Crystal record: Y6SiC2I6 (C2/m)

This crystal was modelled from Y2CI2 (R-3m; itself a constructed crystal) by replacing 33.3% of the C by Si in an ordered pattern.

The geometry is from r2SCAN+D3(BJ) (VASP, 520 eV cutoff) under symmetry constraints. Single-point runs followed with the hybrid HSE06+D3(BJ) (VASP). Values from rev-vdW-DF2 (VASP) follow a separate relaxation.

Computing times, on virtual CPUs of a shared AMD EPYC server
Method | k-points | One run
r2SCAN+D3(BJ) (VASP) | 6×6×3 | not given
r2SCAN+D3(BJ) (GPAW) | 6×6×3 | 58 min on 8 CPUs
rev-vdW-DF2 (VASP) | 6×6×3 | not given
GLLB-SC (GPAW) | 6×6×3 | 6 min on 4 CPUs
SCAN+rVV10 (VASP) | 6×6×3 | not given
TPSSh (VASP) | 3×3×2 | not given
HSE06+D3(BJ) (VASP) | 3×3×2 | not given
One run is the wall time to compute the 15-atom cell from scratch, at fixed geometry with those k-points, plus any analysis of its bands, orbitals and charges, which differs between methods. Semilocal runs correct the energies, forces and stresses of HSE06+D3(BJ) (VASP) for a coarse k-mesh, and a single run's time leaves them out.

Spin-orbit coupling is left out of the properties listed below, though the crystal holds I. The formation energy's elemental references include diamond-cubic C and the I2 molecule. The HSE06+D3(BJ) k-mesh is coarse, which can put its gap about 0.05 eV off.

The crystal is monoclinic (C2/m). Its primitive cell in extended XYZ format, in Å:
15
Lattice="0.0001 -6.8815 0.0002 -5.9598 3.4409 -0.0005 1.9859 -1.1466 -10.5095" pbc="T T T"
Si 0 0 0
C -3.973 0 0
C -1.986 -3.44 0
Y -0.148 -2.38 -9.135
Y -3.973 -2.123 -9.136
Y -1.84 1.063 -9.136
Y -2.133 1.232 -1.374
Y -0.001 -2.464 -1.374
Y -3.826 -2.208 -1.374
I -4.016 2.318 -3.489
I -1.945 -1.123 -3.493
I 0 -4.636 -3.493
I -3.974 0.049 -7.017
I -2.029 -3.465 -7.017
I 0.042 -0.024 -7.021

Method | Band gap (eV) | Formation energy (eV/atom) | Volume per atom (Å³) | Harmonic-mean hole mass (m_e)
r2SCAN+D3(BJ) | 0.69 | −1.411 | 28.73 | 0.61
HSE06+D3(BJ) | 1.00 | n/a | n/a | n/a
rev-vdW-DF2 | 0.34 | −1.280 | 28.36 | n/a

In r2SCAN+D3(BJ) the gap is indirect; the valence edge is mainly I p and Y d; the conduction edge is mainly Y d.

Its r2SCAN+D3(BJ) energy of mixing from Y2CI2 and Y2SiI2 in the R-3m structure is +25 meV/atom.